Relaxed structures from a DFT study of an O vacancy holding one H in amorphous In-Ga-Zn oxide (In:Ga:Zn = 4:1:1)

They can include metastable forms and reference structures, such as a clean host or a free molecule. Learned potentials proposed many of the starting structures, and made any amorphous part.

A periodic cell (Ga12HIn48O101Zn12, charge +1), relaxed in HSE06:
174
Lattice="13.1745 0 0 0 13.1745 0 0 0 13.1745" pbc="T T T"
O 7.049 9.466 0.131
In 7.777 0.285 0.162
In 10.338 3.863 0.259
In 5.66 11.036 0.342
Zn 3.642 8.698 0.351
O 1.216 12.714 0.442
Ga 2.902 0.201 0.478
Ga 10.952 7.227 0.512
O 7.779 6.528 0.584
O 1.385 3.479 0.805
O 4.894 7.154 0.831
O 12.745 7.267 0.775
Ga 6.613 7.902 0.897
Ga 10.746 10.724 0.851
O 6.252 1.793 1.095
In 0.543 5.454 1.215
O 12.648 10.384 1.187
O 2.109 9.735 1.261
O 8.943 1.546 1.375
O 3.485 1.686 1.401
Zn 12.98 2.551 1.368
O 4.072 12.232 1.363
O 11.256 12.47 1.39
O 3.849 4.706 1.549
O 6.993 12.24 1.722
O 11.987 4.325 1.789
O 4.773 9.745 1.884
O 9.228 4.279 1.977
In 0.047 12.375 2.116
Zn 5.406 0.338 2.185
In 7.592 2.978 2.182
Ga 2.873 3.218 2.194
O 10.151 7.256 2.167
In 0.445 8.664 2.175
O 9.709 10.207 2.327
O 1.579 6.765 2.379
Ga 3.233 10.846 2.391
In 10.466 0.802 2.508
In 5.133 5.931 2.595
In 8.412 6.23 2.615
O 12.65 1.193 2.718
O 6.793 7.703 2.758
Zn 8.31 11.453 2.973
O 6.808 4.875 3.121
O 1.816 12.006 3.162
Ga 10.301 8.744 3.281
O 1.492 3.225 3.484
In 10.783 4.245 3.545
O 12.09 8.79 3.611
In 5.575 9.192 3.728
O 4.246 7.412 3.796
O 4.149 3.277 3.861
Ga 2.347 7.137 3.949
O 10.252 2.273 3.988
O 9.57 12.747 4.036
O 4.9 0.435 4.053
O 1.597 8.785 4.146
O 7.181 2.467 4.196
O 3.982 10.849 4.223
O 7.001 10.702 4.301
O 9.342 5.467 4.479
In 13.109 2.073 4.579
Ga 5.378 2.161 4.638
O 9.224 8.357 4.697
In 2.801 12.885 4.775
O 12.345 3.981 4.897
In 2.573 3.828 5.131
In 8.84 1.387 5.238
O 2.7 5.868 5.182
In 7.646 4.534 5.328
Zn 2.485 9.975 5.328
Zn 12.606 8.612 5.434
In 5.798 12.067 5.424
O 12.541 0.295 5.58
In 10.876 12.137 5.615
O 1.806 1.376 5.681
O 6.061 8.411 5.728
In 4.666 6.712 5.755
In 7.987 9.541 5.868
O 7.252 0.253 6.072
O 5.839 5.12 6.104
Zn 9.7 6.992 6.098
O 11.807 10.377 6.236
O 1.656 11.649 6.25
Zn 12.194 5.199 6.333
O 11.675 7.121 6.427
O 5.224 2.349 6.466
O 4.171 12.931 6.471
O 8.346 2.976 6.646
O 9.259 11.065 6.577
O 9.928 0.481 6.875
O 0.962 8.637 6.892
O 3.688 9.812 6.901
Ga 0.603 0.488 7.058
O 2.683 3.657 7.137
O 8.368 5.773 7.086
O 6.609 10.834 7.206
O 3.679 7.179 7.448
In 3.485 1.791 7.468
O 9.059 8.508 7.488
In 0.267 10.543 7.537
O 0.559 5.473 7.573
In 6.782 1.865 7.72
In 5.515 9.097 7.711
In 3.205 11.713 7.811
In 8.146 12.411 7.767
O 12.841 1.95 7.888
O 11.264 4.589 7.967
Zn 6.345 5.454 7.968
Ga 2.604 8.607 8.047
In 9.279 4.321 8.233
In 12.926 7.331 8.239
In 10.323 10.066 8.159
O 2.087 0.423 8.302
In 2.619 5.452 8.281
O 12.77 12.414 8.262
H 9.095 1.899 8.408
In 11.199 0.779 8.469
O 6.473 7.384 8.609
In 13.066 3.824 8.797
O 12.168 9.348 8.832
O 1.987 10.27 8.866
O 9.627 2.279 9.124
O 7.089 3.631 9.097
O 4.611 5.295 9.121
O 9.812 12.003 9.136
O 1.757 7.336 9.19
In 8.512 7.55 9.226
O 4.21 1.849 9.468
O 4.361 8.975 9.475
O 4.15 12.137 9.669
O 1.662 4.329 9.833
O 9.255 5.702 9.953
O 9.741 9.187 10.157
Zn 13.07 12.165 10.195
In 5.163 3.68 10.301
In 5.158 7.156 10.294
In 2.454 0.633 10.389
O 12.383 6.997 10.356
O 11.713 0.575 10.517
In 3.253 10.434 10.583
In 5.438 0.269 10.66
O 12.036 3.736 10.678
Zn 11.132 5.528 10.732
In 8.173 2.429 10.765
In 11.829 9.041 10.955
O 1.634 11.921 11.025
O 7.568 7.738 11.123
In 1.365 7.18 11.206
In 10.201 12.344 11.191
O 0.973 1.831 11.304
O 6.193 2.112 11.367
Ga 12.294 2.066 11.428
O 5.869 5.484 11.519
O 11.997 11.127 11.453
O 8.884 0.709 11.624
O 0.742 9.088 11.621
O 3.519 7.337 11.686
In 1.748 3.682 11.8
In 8.003 5.758 11.855
O 3.841 3.665 12.009
In 8.674 9.338 12.02
O 3.741 0.671 12.06
O 6.429 12.37 12.103
O 8.646 3.798 12.186
O 4.051 10.217 12.395
O 1.613 5.649 12.545
O 10.47 5.82 12.604
In 0.841 10.8 12.749
In 4.015 5.623 12.803
O 10.605 8.856 12.848
O 9.392 11.243 12.757
Zn 4.8 2.261 13.038
O 11.642 2.27 13.116

A periodic cell (Ga12HIn48O101Zn12, charge +1), relaxed in r2SCAN:
174
Lattice="13.1745 0 0 0 13.1745 0 0 0 13.1745" pbc="T T T"
O 7.039 9.481 0.088
In 7.667 0.394 0.259
In 10.341 3.845 0.282
Zn 3.647 8.695 0.305
In 5.666 11.061 0.328
O 1.194 12.723 0.428
Ga 2.882 0.198 0.477
Ga 10.961 7.2 0.512
O 7.852 6.627 0.594
O 12.766 7.238 0.738
O 1.387 3.433 0.796
O 4.904 7.149 0.841
Ga 10.731 10.678 0.837
Ga 6.605 7.936 0.911
O 6.217 1.834 1.126
In 0.559 5.421 1.231
O 2.119 9.726 1.246
O 12.643 10.36 1.165
O 8.961 1.623 1.31
Zn 12.988 2.501 1.34
O 11.231 12.453 1.318
O 3.491 1.659 1.445
O 4.069 12.234 1.354
O 3.856 4.68 1.558
O 11.997 4.281 1.778
O 6.955 12.265 1.752
O 4.783 9.741 1.856
O 9.233 4.337 2.001
In 0.028 12.329 2.108
Zn 5.308 0.391 2.213
In 7.58 3.058 2.178
Ga 2.879 3.207 2.224
O 10.232 7.225 2.203
In 0.459 8.645 2.152
O 9.681 10.188 2.311
O 1.576 6.743 2.407
Ga 3.242 10.838 2.381
In 10.471 0.798 2.456
In 5.112 5.939 2.612
O 12.656 1.155 2.693
In 8.426 6.304 2.663
O 6.792 7.737 2.769
Zn 8.307 11.457 2.972
O 6.816 4.918 3.149
O 1.821 11.994 3.147
Ga 10.326 8.752 3.284
O 1.462 3.258 3.467
In 10.791 4.274 3.547
O 12.112 8.853 3.597
In 5.56 9.216 3.733
O 4.226 7.434 3.801
O 4.136 3.274 3.892
O 10.3 2.269 3.954
Ga 2.335 7.121 3.985
O 9.575 12.744 3.997
O 4.869 0.454 4.079
O 7.187 2.461 4.171
O 1.586 8.779 4.152
O 4 10.846 4.214
O 7.012 10.716 4.289
O 9.364 5.495 4.518
In 13.073 2.078 4.551
Ga 5.391 2.176 4.672
O 9.214 8.317 4.659
In 2.749 12.917 4.785
O 12.343 4.001 4.917
In 8.854 1.378 5.2
In 2.525 3.791 5.17
O 2.719 5.844 5.205
Zn 2.493 9.975 5.312
In 7.668 4.555 5.353
Zn 12.67 8.62 5.402
In 5.78 12.071 5.421
O 12.551 0.308 5.576
In 10.89 12.135 5.619
O 1.777 1.439 5.686
In 4.697 6.7 5.747
O 6.084 8.4 5.712
In 7.993 9.524 5.845
O 7.251 0.262 6.064
O 5.858 5.103 6.137
Zn 9.737 6.977 6.095
O 11.807 10.353 6.212
O 1.666 11.619 6.209
Zn 12.223 5.22 6.339
O 11.708 7.137 6.382
O 5.293 2.36 6.503
O 4.153 12.97 6.481
O 8.405 2.988 6.594
O 9.264 11.048 6.561
O 9.918 0.455 6.842
O 0.972 8.648 6.869
O 3.702 9.83 6.885
Ga 0.513 0.572 7.116
O 2.708 3.649 7.188
O 8.44 5.765 7.168
O 6.597 10.838 7.185
O 3.715 7.221 7.434
In 3.53 1.777 7.471
O 0.622 5.483 7.528
O 9.078 8.484 7.455
In 0.254 10.573 7.518
In 6.914 1.879 7.735
In 5.518 9.079 7.706
In 3.187 11.723 7.8
In 8.139 12.391 7.751
O 12.746 2.012 7.927
Zn 6.344 5.406 8.009
Ga 2.594 8.622 8.006
O 11.334 4.754 8.061
In 9.367 4.217 8.221
In 12.932 7.322 8.223
In 10.325 10.041 8.153
O 12.695 12.449 8.241
O 2.042 0.445 8.288
In 2.664 5.488 8.271
In 11.001 0.941 8.525
O 6.479 7.352 8.567
In 13.112 3.875 8.828
O 12.187 9.337 8.825
O 1.974 10.274 8.849
O 6.997 3.665 9.061
O 4.608 5.342 9.166
O 1.772 7.361 9.17
In 8.53 7.431 9.152
O 9.764 11.96 9.167
O 9.635 2.397 9.256
O 4.17 1.859 9.505
O 4.409 8.997 9.5
O 4.11 12.155 9.671
O 1.686 4.43 9.873
O 9.244 5.618 10.01
O 9.771 9.095 10.146
Zn 13.088 12.184 10.127
In 5.137 3.692 10.316
In 5.251 7.199 10.346
In 2.449 0.627 10.387
O 12.416 6.956 10.363
O 11.675 0.56 10.54
In 5.417 0.307 10.611
In 3.229 10.409 10.574
In 8.179 2.56 10.69
Zn 11.135 5.502 10.712
O 12.153 3.777 10.778
In 11.868 8.984 10.949
O 1.62 11.924 11.007
O 7.516 7.705 11.064
H 8.026 13.15 11.147
In 1.403 7.137 11.19
In 10.314 12.223 11.188
O 0.963 1.811 11.295
O 6.236 2.115 11.38
Ga 12.287 2.054 11.434
O 12.082 11.079 11.421
O 8.734 0.561 11.488
O 5.885 5.453 11.569
O 0.805 9.068 11.6
O 3.551 7.38 11.708
In 1.717 3.679 11.805
In 8.029 5.75 11.898
O 3.823 3.643 12.021
In 8.668 9.275 11.98
O 3.753 0.676 12.078
O 6.485 12.424 12.071
O 8.576 3.742 12.306
O 4.041 10.264 12.398
O 1.682 5.65 12.59
O 10.447 5.804 12.597
In 0.856 10.793 12.727
O 9.392 11.201 12.719
In 4.013 5.619 12.808
O 10.612 8.838 12.855
Zn 4.777 2.272 13.042
O 11.604 2.198 13.125

A periodic cell (Ga12HIn48O101Zn12, charge +1), relaxed in HSE06:
174
Lattice="13.1745 0 0 0 13.1745 0 0 0 13.1745" pbc="T T T"
O 7.054 9.477 0.086
In 7.66 0.386 0.266
In 10.341 3.871 0.265
Zn 3.656 8.706 0.317
In 5.678 11.052 0.324
O 1.212 12.709 0.427
Ga 2.895 0.195 0.469
Ga 10.961 7.212 0.517
O 7.823 6.59 0.578
O 1.382 3.463 0.803
O 4.913 7.15 0.833
O 12.755 7.248 0.775
Ga 6.616 7.931 0.901
Ga 10.747 10.7 0.854
O 6.226 1.827 1.13
In 0.556 5.441 1.22
O 12.655 10.381 1.169
O 8.952 1.578 1.33
Zn 12.97 2.536 1.348
O 2.123 9.731 1.256
O 4.075 12.23 1.345
O 3.485 1.669 1.419
O 11.25 12.462 1.364
O 3.863 4.692 1.557
O 6.96 12.248 1.744
O 11.991 4.311 1.785
O 4.799 9.747 1.856
O 9.231 4.306 1.978
In 0.048 12.36 2.103
Zn 5.32 0.371 2.216
In 7.597 3.021 2.203
Ga 2.883 3.213 2.209
O 10.18 7.25 2.18
In 0.462 8.655 2.16
O 9.697 10.199 2.319
O 1.591 6.752 2.381
Ga 3.247 10.841 2.382
In 10.465 0.791 2.49
In 5.136 5.94 2.593
In 8.419 6.262 2.625
O 12.651 1.18 2.704
O 6.806 7.729 2.756
Zn 8.31 11.454 2.989
O 6.817 4.899 3.127
O 1.828 12.019 3.147
Ga 10.315 8.748 3.285
O 1.498 3.247 3.486
In 10.782 4.248 3.543
O 12.105 8.818 3.587
In 5.573 9.207 3.725
O 4.254 7.418 3.794
O 10.22 2.276 3.938
O 4.157 3.249 3.88
Ga 2.358 7.12 3.953
O 9.585 12.742 4.028
O 4.882 0.432 4.085
O 7.183 2.449 4.182
O 1.591 8.76 4.154
O 3.99 10.821 4.204
O 7.004 10.711 4.305
O 9.354 5.482 4.48
In 13.129 2.075 4.555
Ga 5.397 2.152 4.678
O 9.236 8.351 4.693
In 2.755 12.894 4.798
O 12.324 3.963 4.909
In 8.844 1.375 5.225
In 2.587 3.805 5.151
O 2.737 5.847 5.174
Zn 2.497 9.959 5.319
In 7.679 4.561 5.357
Zn 12.644 8.625 5.407
In 5.79 12.069 5.439
O 12.543 0.332 5.589
In 10.895 12.148 5.646
O 1.787 1.408 5.696
O 6.075 8.411 5.718
In 4.694 6.712 5.752
In 7.995 9.536 5.863
O 7.259 0.247 6.074
O 5.87 5.127 6.121
Zn 9.735 6.99 6.106
O 11.821 10.374 6.204
O 1.67 11.603 6.216
Zn 12.232 5.205 6.328
O 11.712 7.127 6.395
O 5.284 2.328 6.508
O 4.152 12.941 6.478
O 8.382 2.987 6.599
O 9.271 11.05 6.585
O 9.922 0.458 6.864
O 0.969 8.653 6.89
O 3.703 9.821 6.904
Ga 0.511 0.567 7.125
O 8.449 5.753 7.14
O 2.729 3.652 7.158
O 6.607 10.829 7.197
O 3.69 7.201 7.427
In 3.52 1.776 7.475
O 0.611 5.483 7.546
O 9.063 8.493 7.482
In 0.254 10.569 7.522
In 6.908 1.883 7.744
In 5.52 9.084 7.709
In 3.178 11.717 7.801
In 8.142 12.394 7.763
O 12.761 2.001 7.958
O 11.325 4.694 8.019
Zn 6.338 5.405 8.003
Ga 2.597 8.617 8.021
In 9.358 4.228 8.219
In 12.939 7.33 8.219
In 10.312 10.045 8.172
O 12.708 12.442 8.24
O 2.051 0.442 8.293
In 2.648 5.471 8.272
In 11 0.987 8.527
O 6.474 7.354 8.581
In 13.097 3.876 8.827
O 12.172 9.347 8.818
O 1.984 10.273 8.863
O 6.977 3.668 9.063
O 9.607 2.407 9.247
O 4.589 5.335 9.162
O 1.772 7.35 9.18
In 8.519 7.459 9.178
O 9.735 11.941 9.182
O 4.154 1.86 9.506
O 4.407 8.988 9.495
O 4.133 12.156 9.654
O 1.69 4.368 9.847
O 9.242 5.644 9.99
Zn 13.088 12.186 10.126
O 9.772 9.109 10.158
In 5.125 3.693 10.308
O 12.408 6.974 10.339
In 5.213 7.179 10.323
In 2.439 0.64 10.388
O 11.655 0.577 10.534
In 5.407 0.316 10.611
In 3.267 10.437 10.566
In 8.166 2.549 10.685
Zn 11.13 5.52 10.715
O 12.134 3.779 10.752
In 11.859 8.995 10.942
O 1.631 11.929 11.005
O 7.542 7.713 11.079
In 1.398 7.163 11.192
In 10.308 12.229 11.175
H 8.004 13.144 11.167
O 0.961 1.822 11.309
O 6.224 2.122 11.365
Ga 12.284 2.068 11.427
O 12.078 11.092 11.411
O 8.715 0.554 11.493
O 5.871 5.47 11.547
O 0.761 9.061 11.631
O 3.541 7.364 11.707
In 1.724 3.686 11.799
In 8.007 5.749 11.875
O 3.824 3.661 12.02
In 8.689 9.279 11.994
O 3.746 0.676 12.063
O 6.472 12.438 12.076
O 8.601 3.761 12.257
O 4.067 10.252 12.383
O 1.647 5.652 12.559
O 10.467 5.814 12.601
In 0.842 10.798 12.72
O 9.427 11.203 12.717
In 4.012 5.625 12.808
O 10.622 8.837 12.846
Zn 4.78 2.271 13.039
O 11.604 2.242 13.113

A periodic cell (Ga12HIn48O101Zn12, charge +1), relaxed in r2SCAN:
174
Lattice="13.1745 0 0 0 13.1745 0 0 0 13.1745" pbc="T T T"
O 6.96 9.462 0.079
In 7.899 0.09 0.183
In 10.348 3.91 0.3
Zn 3.618 8.679 0.391
In 5.589 11.029 0.379
O 1.223 12.719 0.449
Ga 2.895 0.249 0.511
Ga 10.874 7.333 0.458
O 7.735 6.503 0.662
O 12.694 7.299 0.694
O 1.366 3.487 0.824
Ga 10.676 10.729 0.84
O 4.89 7.167 0.874
Ga 6.615 7.925 0.927
O 6.215 1.817 1.155
In 0.499 5.481 1.177
O 12.605 10.369 1.161
O 8.964 1.524 1.315
O 2.072 9.709 1.333
O 3.472 1.735 1.402
Zn 12.972 2.539 1.364
O 4.042 12.271 1.411
O 3.852 4.725 1.531
O 11.238 12.456 1.465
O 11.986 4.33 1.788
O 6.971 12.2 1.781
O 4.72 9.757 1.904
O 9.232 4.304 2.035
In 0.023 12.374 2.129
Zn 5.462 0.316 2.204
In 7.632 2.957 2.151
Ga 2.859 3.259 2.206
O 10.175 7.283 2.152
In 0.384 8.654 2.175
O 1.517 6.77 2.392
O 9.686 10.235 2.376
Ga 3.192 10.867 2.426
In 10.46 0.833 2.527
In 5.152 5.92 2.624
O 12.659 1.215 2.725
In 8.431 6.288 2.673
O 6.779 7.752 2.8
Zn 8.308 11.477 3.02
O 1.778 12.008 3.192
O 6.843 4.891 3.271
Ga 10.299 8.763 3.283
O 1.516 3.228 3.532
In 10.811 4.265 3.576
O 12.076 8.818 3.632
O 4.168 3.351 3.773
O 4.207 7.431 3.794
In 5.528 9.247 3.757
O 10.288 2.291 4.026
Ga 2.314 7.112 3.961
O 4.882 0.388 4.076
O 7.185 2.194 4.068
O 9.509 12.79 4.074
O 1.533 8.749 4.222
O 3.924 10.83 4.249
O 6.968 10.791 4.364
Ga 5.377 2.172 4.474
O 9.435 5.546 4.515
In 13.129 2.097 4.589
O 9.184 8.277 4.634
In 2.785 12.873 4.811
O 12.384 4.02 4.923
In 2.645 3.792 5.187
O 2.696 5.852 5.207
In 8.823 1.418 5.271
In 7.686 4.759 5.376
Zn 12.741 8.609 5.41
Zn 2.487 9.94 5.374
In 5.834 12.155 5.547
O 12.609 0.295 5.567
In 10.954 12.129 5.569
O 6.058 8.433 5.728
O 1.841 1.398 5.758
In 4.646 6.742 5.756
In 7.986 9.488 5.807
Zn 9.795 7.003 6.095
O 5.845 5.173 6.179
O 11.876 10.352 6.223
O 5.131 2.449 6.254
O 1.703 11.644 6.295
Zn 12.22 5.212 6.369
O 11.749 7.154 6.431
O 9.339 10.977 6.426
O 8.306 3.094 6.507
O 4.176 12.959 6.538
O 7.175 0.42 6.565
O 9.95 0.429 6.8
O 1.031 8.654 6.908
O 3.747 9.841 6.934
Ga 0.555 0.547 7.141
O 2.734 3.658 7.216
O 8.485 5.828 7.167
O 6.66 10.881 7.233
In 3.539 1.762 7.448
O 9.051 8.49 7.408
O 3.718 7.2 7.484
In 6.66 2.269 7.62
O 0.592 5.477 7.611
In 0.298 10.576 7.564
In 5.565 9.119 7.749
In 8.318 12.264 7.681
O 12.755 1.988 7.904
In 3.222 11.727 7.874
O 11.276 4.598 7.991
Zn 6.284 5.515 8.037
Ga 2.626 8.606 8.04
In 10.393 9.949 8.088
In 9.287 4.21 8.258
In 2.647 5.462 8.345
In 12.966 7.344 8.268
O 12.751 12.452 8.263
O 2.096 0.518 8.398
In 10.993 0.973 8.503
O 6.493 7.398 8.582
In 13.069 3.84 8.847
O 12.257 9.354 8.851
O 2.027 10.246 8.888
O 5.019 1.77 9.034
O 7.059 3.837 9.014
O 9.842 11.936 9.045
O 9.343 2.227 9.073
In 8.559 7.42 9.137
O 4.594 5.365 9.228
O 1.8 7.349 9.225
O 4.487 9.039 9.561
O 4.018 12.208 9.794
O 1.69 4.261 9.865
O 9.258 5.607 10.001
O 9.841 8.945 10.033
Zn 12.859 12.095 10.176
In 5.277 3.765 10.353
O 12.419 6.951 10.382
In 5.314 7.257 10.419
In 2.199 0.437 10.503
O 11.589 0.579 10.515
In 3.223 10.365 10.62
H 7.826 10.783 10.581
O 11.998 3.735 10.725
Zn 11.118 5.53 10.726
In 5.343 0.358 10.769
In 8.26 2.456 10.83
In 11.785 8.995 10.979
O 1.431 11.778 11.02
O 7.506 7.687 11.064
In 10.06 12.271 11.136
In 1.367 7.189 11.24
O 0.873 1.803 11.361
O 6.223 2.191 11.412
O 11.801 11.087 11.414
O 8.728 0.606 11.515
Ga 12.199 2.043 11.453
O 5.897 5.492 11.607
O 0.7 9.082 11.641
O 3.537 7.436 11.742
In 8.452 9.548 11.737
In 1.754 3.63 11.837
In 8.065 5.793 11.915
O 3.604 0.786 12.015
O 3.855 3.658 11.991
O 6.268 12.47 12.236
O 8.599 3.792 12.321
O 3.83 10.321 12.513
O 1.659 5.641 12.555
O 10.399 5.877 12.595
In 4.008 5.652 12.801
O 10.443 8.964 12.824
In 0.916 10.742 12.832
O 9.287 11.425 12.911
Zn 4.834 2.37 13.121
O 11.592 2.252 13.159

A periodic cell (Ga12HIn48O101Zn12, charge +1), relaxed in HSE06:
174
Lattice="13.1745 0 0 0 13.1745 0 0 0 13.1745" pbc="T T T"
O 6.941 9.453 0.039
In 7.943 0.001 0.174
In 10.354 3.94 0.285
Zn 3.627 8.679 0.403
In 5.58 11.024 0.363
Ga 2.917 0.252 0.501
Ga 10.864 7.34 0.457
O 1.258 12.694 0.451
O 7.732 6.505 0.633
O 12.673 7.305 0.724
O 1.352 3.527 0.834
O 4.9 7.161 0.872
Ga 6.619 7.927 0.919
Ga 10.714 10.757 0.877
O 12.632 10.382 1.136
O 6.183 1.853 1.204
In 0.494 5.505 1.165
O 8.946 1.441 1.326
O 3.434 1.762 1.365
Zn 12.951 2.576 1.369
O 2.08 9.707 1.365
O 4.056 12.278 1.408
O 3.855 4.74 1.532
O 11.283 12.448 1.566
O 11.972 4.365 1.79
O 6.977 12.169 1.771
O 4.736 9.765 1.894
O 9.216 4.272 2.004
O 10.129 7.295 2.133
In 0.068 12.41 2.129
Zn 5.499 0.294 2.209
In 7.663 2.896 2.171
Ga 2.857 3.273 2.205
In 0.376 8.661 2.177
O 1.518 6.784 2.373
O 9.703 10.239 2.386
Ga 3.207 10.878 2.43
In 10.459 0.829 2.553
In 5.167 5.919 2.617
In 8.42 6.25 2.633
O 12.668 1.248 2.738
O 6.794 7.76 2.783
Zn 8.319 11.479 3.039
O 1.8 12.036 3.2
O 6.844 4.901 3.282
Ga 10.288 8.752 3.28
O 1.553 3.237 3.568
In 10.801 4.253 3.568
O 12.068 8.791 3.617
In 5.541 9.246 3.744
O 4.186 3.334 3.758
O 4.227 7.426 3.784
Ga 2.329 7.115 3.934
O 10.197 2.312 3.983
O 4.883 0.361 4.084
O 7.175 2.142 4.062
O 9.52 12.799 4.105
O 1.527 8.729 4.235
O 3.922 10.797 4.238
O 6.959 10.797 4.376
Ga 5.377 2.147 4.466
O 9.429 5.545 4.472
In 0.013 2.101 4.594
O 9.197 8.302 4.654
In 2.79 12.86 4.835
O 12.349 3.976 4.924
In 2.718 3.815 5.184
O 2.719 5.862 5.18
In 8.813 1.429 5.282
In 7.697 4.803 5.386
Zn 12.73 8.614 5.404
Zn 2.493 9.93 5.374
O 12.601 0.327 5.585
In 10.964 12.15 5.592
In 5.841 12.16 5.564
O 6.05 8.454 5.727
O 1.844 1.371 5.782
In 4.641 6.773 5.756
In 7.986 9.498 5.808
Zn 9.809 7.024 6.09
O 5.11 2.432 6.243
O 5.848 5.212 6.162
O 11.89 10.375 6.216
O 1.717 11.616 6.299
Zn 12.216 5.184 6.373
O 11.761 7.139 6.431
O 9.351 10.978 6.417
O 8.274 3.109 6.493
O 4.175 12.937 6.544
O 7.171 0.425 6.582
O 9.949 0.449 6.812
O 1.023 8.657 6.921
O 3.751 9.827 6.956
O 8.527 5.839 7.144
Ga 0.541 0.557 7.165
O 2.76 3.663 7.202
O 6.669 10.88 7.236
O 9.03 8.511 7.413
In 3.532 1.758 7.456
O 3.7 7.184 7.485
In 6.638 2.287 7.605
O 0.577 5.466 7.632
In 0.297 10.573 7.569
In 8.326 12.264 7.65
In 5.572 9.124 7.753
In 3.212 11.72 7.877
O 12.749 1.978 7.956
O 11.258 4.546 7.977
Zn 6.215 5.512 8.037
Ga 2.61 8.594 8.025
In 10.384 9.945 8.09
In 9.263 4.219 8.258
In 12.965 7.342 8.26
O 12.775 12.441 8.266
O 2.102 0.521 8.414
In 2.627 5.445 8.359
In 10.966 1.017 8.518
O 6.484 7.388 8.575
O 12.246 9.346 8.828
In 13.047 3.841 8.863
O 2.049 10.229 8.902
O 5.021 1.772 9.026
O 7.018 3.86 8.974
O 9.816 11.914 9.015
O 9.306 2.248 9.081
In 8.548 7.415 9.117
O 1.798 7.341 9.225
O 4.56 5.364 9.253
O 4.566 9.062 9.596
O 4.035 12.208 9.78
O 1.678 4.223 9.859
O 9.245 5.617 9.984
O 9.843 8.907 10.013
Zn 12.832 12.098 10.186
In 5.279 3.772 10.354
O 12.417 6.956 10.359
In 5.319 7.256 10.419
In 2.167 0.431 10.512
O 11.548 0.586 10.513
In 3.278 10.382 10.6
O 11.979 3.731 10.721
Zn 11.108 5.539 10.717
H 8.02 10.848 10.699
In 5.327 0.373 10.778
In 8.262 2.421 10.856
O 7.512 7.683 11.049
In 11.78 8.991 10.959
O 1.417 11.773 11.019
In 10.005 12.216 11.099
In 1.37 7.207 11.232
O 11.737 11.067 11.347
O 0.862 1.811 11.38
O 6.22 2.201 11.397
O 8.697 0.562 11.492
Ga 12.185 2.042 11.451
O 5.894 5.499 11.597
O 3.54 7.431 11.745
O 0.662 9.066 11.674
In 1.754 3.636 11.839
In 8.498 9.488 11.764
In 8.055 5.786 11.894
O 3.588 0.78 11.991
O 3.853 3.676 11.991
O 6.253 12.47 12.233
O 8.631 3.802 12.277
O 1.635 5.649 12.53
O 3.777 10.334 12.518
O 10.404 5.886 12.588
In 4.006 5.659 12.8
O 10.432 8.955 12.807
In 0.989 10.718 12.843
O 9.347 11.465 12.966
Zn 4.835 2.404 13.146
O 11.582 2.284 13.154
